Relaxed structures: amorphous Ta52Bi30Ti18 oxide

A learned potential made each cell by melting and quenching, and DFT then relaxed it at 0 K.

A cell of the glass, with its volume free (Bi9O68Ta17Ti6), relaxed in r2SCAN+rVV10:
100
Lattice="11.2809 0 0 0 11.2809 0 0 0 11.2809" pbc="T T T"
O 11.22 4.241 0.448
O 9.93 9.219 0.422
O 2.289 1.787 0.495
O 7.814 8.065 0.479
Ta 0.41 2.486 0.568
Ti 8.266 1.782 0.786
O 7.745 11.156 0.779
O 10.114 1.49 0.941
Ti 1.79 6.558 0.912
O 6.245 2.519 0.966
O 3.077 7.778 0.962
Ta 2.795 0.089 1.089
O 4.632 4.396 1.113
O 0.987 10.579 1.196
O 8.413 3.597 1.344
O 4.845 0.161 1.376
Ta 6.599 4.497 1.407
O 5.81 6.634 1.449
Ti 8.204 9.619 1.573
O 0.325 7.43 1.651
O 2.045 4.987 1.912
Bi 9.686 5.4 1.927
Ta 0.006 9.249 2.124
Ta 5.562 1.501 2.435
O 0.794 2.379 2.517
Ta 3.587 4.262 2.641
O 3.806 2.278 2.838
O 7.588 5.384 2.827
O 6.926 9.284 2.8
O 7.452 1.337 2.865
Bi 5.003 8.066 2.856
O 9.586 9.688 2.909
O 2.934 10.896 2.969
O 5.737 3.824 3.412
O 10.402 4.186 3.502
O 4.134 5.945 3.495
O 1.035 9.378 3.657
O 9.939 6.666 3.996
Ta 11.189 2.286 4.185
O 6.366 7.184 4.29
O 5.587 1.284 4.459
O 9.395 1.854 4.463
O 3.14 3.956 4.617
Ta 6.422 5.341 4.551
O 0.609 0.608 4.696
Ta 2.225 10.676 4.739
O 1.348 6.137 4.762
Ta 7.633 1.257 4.879
Bi 8.287 8.734 4.862
Ta 10.907 5.433 5
Ti 4.033 2.304 5.064
O 7.949 10.825 5.302
Ta 3.16 5.928 5.379
O 3.73 7.692 5.403
O 4.047 10.169 5.361
O 2.8 1.157 5.527
O 0.364 3.507 5.527
O 7.888 5.052 5.587
O 5.072 5.385 5.982
O 10.073 8.912 6.263
O 1.641 9.69 6.272
O 7.398 2.245 6.436
O 6.572 8.769 6.351
O 4.581 2.793 6.677
Ta 4.809 8.979 6.687
O 10.438 5.755 6.778
O 2.792 5.453 7.171
Ta 0.174 9.226 7.395
Bi 8.25 5.674 7.729
O 4.454 7.434 7.844
O 9.233 1.022 7.989
Bi 1.199 1.724 7.952
O 0.978 7.637 7.998
O 6.287 4.808 8.197
Ta 4.578 5.491 8.181
O 0.46 11.056 8.208
Ti 7.973 2.253 8.276
O 4.819 10.014 8.287
Ti 4.496 2.359 8.436
O 8.899 3.801 8.379
O 3.127 1.239 8.635
O 6.137 1.626 8.812
Bi 0.403 5.761 8.795
O 3.862 3.944 9.088
O 10.351 9.222 9.051
O 7.436 7.402 9.382
O 8.017 9.974 9.581
O 9.943 6.677 9.714
Bi 9.984 0.14 9.763
O 0.327 1.996 9.938
O 4.677 6.31 10.013
Bi 3.349 8.387 10.023
Bi 6.036 10.789 9.983
Ta 9.037 8.327 10.133
O 8.241 1.836 10.304
O 1.666 6.484 10.429
O 5.348 8.759 10.837
O 3.167 10.432 10.847
Ta 6.257 7.019 10.868
O 7.098 5.233 11.044

A cell of the glass, with its volume free (Bi10O67Ta16Ti6), relaxed in r2SCAN+rVV10:
99
Lattice="11.2354 0 0 0 11.2354 0 0 0 11.2354" pbc="T T T"
O 5.387 8.29 0.137
O 1.762 9.856 0.276
O 7.059 10.199 0.344
Ta 3.434 9.019 0.36
O 0.571 7.293 0.482
Ta 11.137 9.334 0.653
Bi 5.113 5.948 0.772
O 9.306 8.382 0.758
Ti 8.207 4.534 0.879
Bi 4.006 1.273 0.971
O 6.275 1.392 1.138
O 6.411 4.172 1.371
O 3.097 7.461 1.351
O 10.824 10.954 1.617
O 4.243 10.071 1.743
Bi 11.207 1.94 1.792
O 8.472 2.847 1.761
O 1.832 5.051 1.891
O 2.118 2.191 1.995
Bi 6.254 9.228 2.113
Ta 1.338 6.883 2.298
O 8.63 5.503 2.458
O 6.018 6.881 2.49
O 0.546 8.747 2.479
O 4.593 2.626 2.562
Ta 6.669 2.639 2.625
Ti 2.946 3.806 2.743
O 4.292 5.159 2.907
O 8.538 10.369 3.037
O 11.086 6.302 3.303
O 10.999 1.167 3.811
O 5.794 0.196 3.899
O 2.313 7.435 3.936
O 7.893 1.774 4.027
O 6.573 3.997 3.958
Bi 10.81 10.232 3.966
Ta 5.75 5.693 4.082
Ta 9.363 6.064 4.118
O 2.486 3.942 4.442
Ta 7.654 11.047 4.486
O 7.444 6.387 4.744
O 9.641 4.559 5.075
O 6.993 9.314 5.051
O 3.956 9.703 5.061
O 5.02 7.162 5.183
Bi 9.716 2.335 5.341
O 9.566 7.676 5.303
O 4.32 1.834 5.366
Ta 3.346 7.878 5.414
Ta 4.867 0.055 5.646
O 9.089 0.092 5.716
O 1.079 10.538 5.725
O 5.024 4.603 5.819
Ti 3.266 3.2 5.925
O 1.842 2.159 6.24
Bi 7.739 7.938 6.436
O 6.519 0.204 6.527
O 2.818 6.281 6.508
O 8.147 2.267 6.932
Ta 1.517 0.452 7.101
O 3.582 0.1 7.211
O 3.083 8.549 7.243
O 10.956 0.946 7.611
Ti 8.146 0.274 7.661
Ta 5.495 4.575 7.65
O 7.424 5.014 7.718
O 8.694 9.807 7.68
O 3.659 3.607 7.789
Bi 10.926 8.913 8.147
O 5.343 9.426 8.153
Ta 2.935 6.798 8.353
Ta 8.109 3.371 8.53
O 4.854 6.106 8.504
O 1.06 7.198 8.515
Ti 3.546 9.898 8.536
O 1.666 10.313 8.512
O 6.146 3.05 8.595
O 10.096 3.729 8.552
O 1.745 1.784 8.829
O 8.971 1.437 9.02
Ta 11.028 2.139 9.239
O 9.789 7.174 9.162
O 7.016 0.023 9.284
Ti 2.637 3.356 9.513
O 2.534 5.296 9.508
O 7.401 8.216 9.553
O 3.278 8.21 9.713
Ta 6.187 9.616 9.891
Bi 0.231 5.729 10.045
O 10.674 9.663 10.089
O 4.3 10.445 10.246
O 0.874 3.477 10.278
O 8.068 3.332 10.469
Ta 8.632 7.241 10.677
O 3.759 2.976 10.793
O 10.672 1.356 10.866
Bi 8.128 1.002 11.144
O 9.554 5.545 11.204
O 7.184 6.086 11.217

A cell of the glass, with its volume free (Bi10O65Ta16Ti5), relaxed in r2SCAN+rVV10:
96
Lattice="11.2058 0 0 0 11.2058 0 0 0 11.2058" pbc="T T T"
Ti 3.311 0.024 0.14
Bi 8.364 5.483 0.207
O 2.218 9.747 0.291
O 4.745 10.017 0.427
O 0.849 4.479 0.626
O 10.955 7.201 0.669
O 10.69 9.987 0.692
Ti 6.419 11.119 0.776
Ta 3.39 8.339 0.995
O 9.056 3.267 1.104
O 4.9 1.058 1.349
O 7.506 1.255 1.318
O 2.372 6.772 1.343
O 10.49 1.455 1.64
O 7.826 7.09 1.593
O 3.009 3.399 1.675
O 2.323 0.796 1.784
Ta 0.559 5.996 1.795
O 7.283 9.911 1.794
Bi 4.497 5.252 2.007
O 4.829 7.665 2.181
Bi 0.308 10.943 2.313
O 9.962 5.486 2.409
Ta 3.767 1.875 2.561
Ta 8.677 2.007 2.593
O 3.147 9.421 2.668
O 5.076 3.346 3.241
O 8.168 3.923 3.243
O 9.145 0.126 3.321
O 0.721 4.423 3.431
Ta 7.566 6.97 3.394
O 6.297 5.555 3.513
O 0.828 6.92 3.568
Ti 4.609 8.953 3.608
Ta 7.705 10.088 3.692
O 5.628 10.575 3.675
O 8.944 8.622 3.849
O 7.132 1.818 3.863
O 3.366 5.612 3.853
O 10.157 2.564 4.034
Ta 9.985 4.487 4.081
O 6.513 8.348 4.113
O 3.961 1.217 4.328
Ta 6.603 3.711 4.426
O 8.824 6.163 4.603
Ta 1.771 5.49 4.723
O 3.874 8.636 5.197
Ta 5.612 0.62 5.305
Bi 10.424 7.613 5.328
O 7.38 10.922 5.394
O 10.895 5.36 5.58
O 8.432 3.503 5.727
O 2.092 3.948 5.869
O 5.965 2.393 5.956
O 6.308 4.788 6.03
Bi 9.73 1.594 6.132
O 1.772 6.793 6.15
O 0.735 1.232 6.536
Ti 2.636 8.362 6.498
O 1.235 9.522 6.611
O 4.966 11.141 6.854
O 9.214 7.487 7.141
Ta 1.522 2.837 7.247
Ta 7.148 3.638 7.343
O 10.702 3.208 7.367
O 3.044 1.871 7.629
O 9.91 11.026 7.823
O 7.814 1.717 7.875
O 7.429 9.81 7.923
O 3.5 8.213 8.018
O 8.252 4.843 8.233
Bi 10.365 5.151 8.303
Bi 0.831 10.699 8.31
O 5.703 3.634 8.574
Ta 8.226 8.138 8.585
Bi 4.736 1.45 8.74
Ta 8.283 0.078 8.865
O 6.563 7.4 8.873
O 1.658 3.805 8.953
Bi 4.971 9.21 9.17
Bi 4.994 5.694 9.449
O 0.261 8.846 9.358
O 3.469 10.899 9.491
O 9.207 7.057 9.911
O 8.863 9.525 9.894
O 10.024 3.959 10.022
O 6.74 0.059 10.158
O 9.351 1.069 10.174
O 3.454 1.964 10.576
O 4.233 7.686 10.583
O 0.868 1.961 10.718
O 3.491 4.841 10.726
Ti 10.396 8.646 10.73
Ta 2.237 3.47 10.853
Ta 10.277 2.393 11.054
O 6.241 5.298 11.103

A cell of the glass, with its volume free (Bi9O68Ta17Ti6), relaxed in r2SCAN+rVV10:
100
Lattice="11.0989 0 0 0 11.0989 0 0 0 11.0989" pbc="T T T"
Ta 4.558 1.904 0.106
O 0.508 1.364 0.18
O 0.994 4.125 0.285
Bi 2.441 6.049 0.296
Ta 7.624 10.592 0.533
O 5.05 6.389 0.636
O 6.947 8.802 0.663
O 0.137 9.277 0.861
O 7.239 5.461 1.029
O 5.917 2.802 1.157
O 6.118 0.262 1.399
O 9.959 3.071 1.392
Ta 5.193 4.594 1.446
O 9.115 0.212 1.466
O 3.24 1.695 1.491
Bi 2.168 9.551 1.512
Ta 10.588 1.298 1.759
O 1.848 7.42 1.991
O 9.651 5.428 2.094
O 3.496 4.798 2.279
O 0.9 0.45 2.835
Ti 7.859 5.504 2.888
O 1.255 3.015 3.017
Ti 10.381 3.915 3.091
O 6.126 4.854 3.205
O 7.44 9.872 3.18
Ti 6.081 0.032 3.339
O 4.015 0.125 3.31
Ta 2.637 1.597 3.305
O 7.687 7.176 3.513
O 10.055 2.024 3.589
O 4.373 8.458 3.704
O 6.794 1.527 3.819
O 0.469 5.161 3.837
O 1.872 9.488 3.86
O 10.194 9.77 3.863
Ti 2.311 4.427 3.996
Bi 1.137 7.407 3.968
O 8.755 4.233 4.101
O 3.515 2.975 4.193
O 2.892 6.21 4.28
Ta 8.649 8.764 4.348
Ti 3.699 9.799 4.612
Bi 5.049 6.663 4.742
Ta 0.435 10.81 4.89
O 2.092 0.704 5.075
Bi 8.41 2.205 5.136
O 5.473 10.459 5.157
O 9.652 7.431 5.261
O 8.051 9.702 5.823
O 1.86 4.356 5.858
O 10.45 0.738 6.037
O 3.031 9.188 6.199
Bi 10.71 5.628 6.299
O 0.547 9.505 6.278
O 10.184 3.377 6.444
O 3.992 6.112 6.575
O 5.593 8.113 6.583
Ta 6.247 9.932 6.917
O 6.457 5.733 6.959
O 6.721 0.744 7.14
O 7.429 3.197 7.109
O 1.331 6.795 7.182
O 3.896 3.186 7.279
Ta 2.919 4.71 7.443
Ti 10.555 2.113 7.634
Ta 1.793 8.612 7.558
Bi 3.328 1.176 7.864
O 9.334 5.623 8.033
Bi 9.391 10.047 8.044
O 1.161 1.694 8.091
Ta 7.668 4.83 8.094
Ta 5.159 6.796 8.129
O 4.877 10.275 8.186
O 9.053 1.142 8.3
O 7.456 9.296 8.252
O 3.443 7.905 8.358
Ta 7.148 1.833 8.67
O 1.705 4.333 8.838
O 2.304 10.085 8.825
O 4.131 5.469 8.929
O 0.101 8.574 8.913
O 5.354 1.855 9.33
O 10.511 3.055 9.311
O 6.749 6.086 9.348
O 7.608 3.539 9.554
O 5.481 8.086 9.722
Ta 3.935 9.428 9.719
O 2.901 1.902 9.883
Ta 1.169 2.813 10.038
O 7.382 0.584 10.172
O 9.122 9.743 10.313
Ta 10.423 8.287 10.613
O 8.793 7.148 10.839
O 4.207 10.916 10.809
O 0.258 6.601 10.889
O 2.946 8.321 10.949
Bi 9.877 4.926 11.038
Ta 6.76 7.079 11.023
O 4.099 3.811 11.073
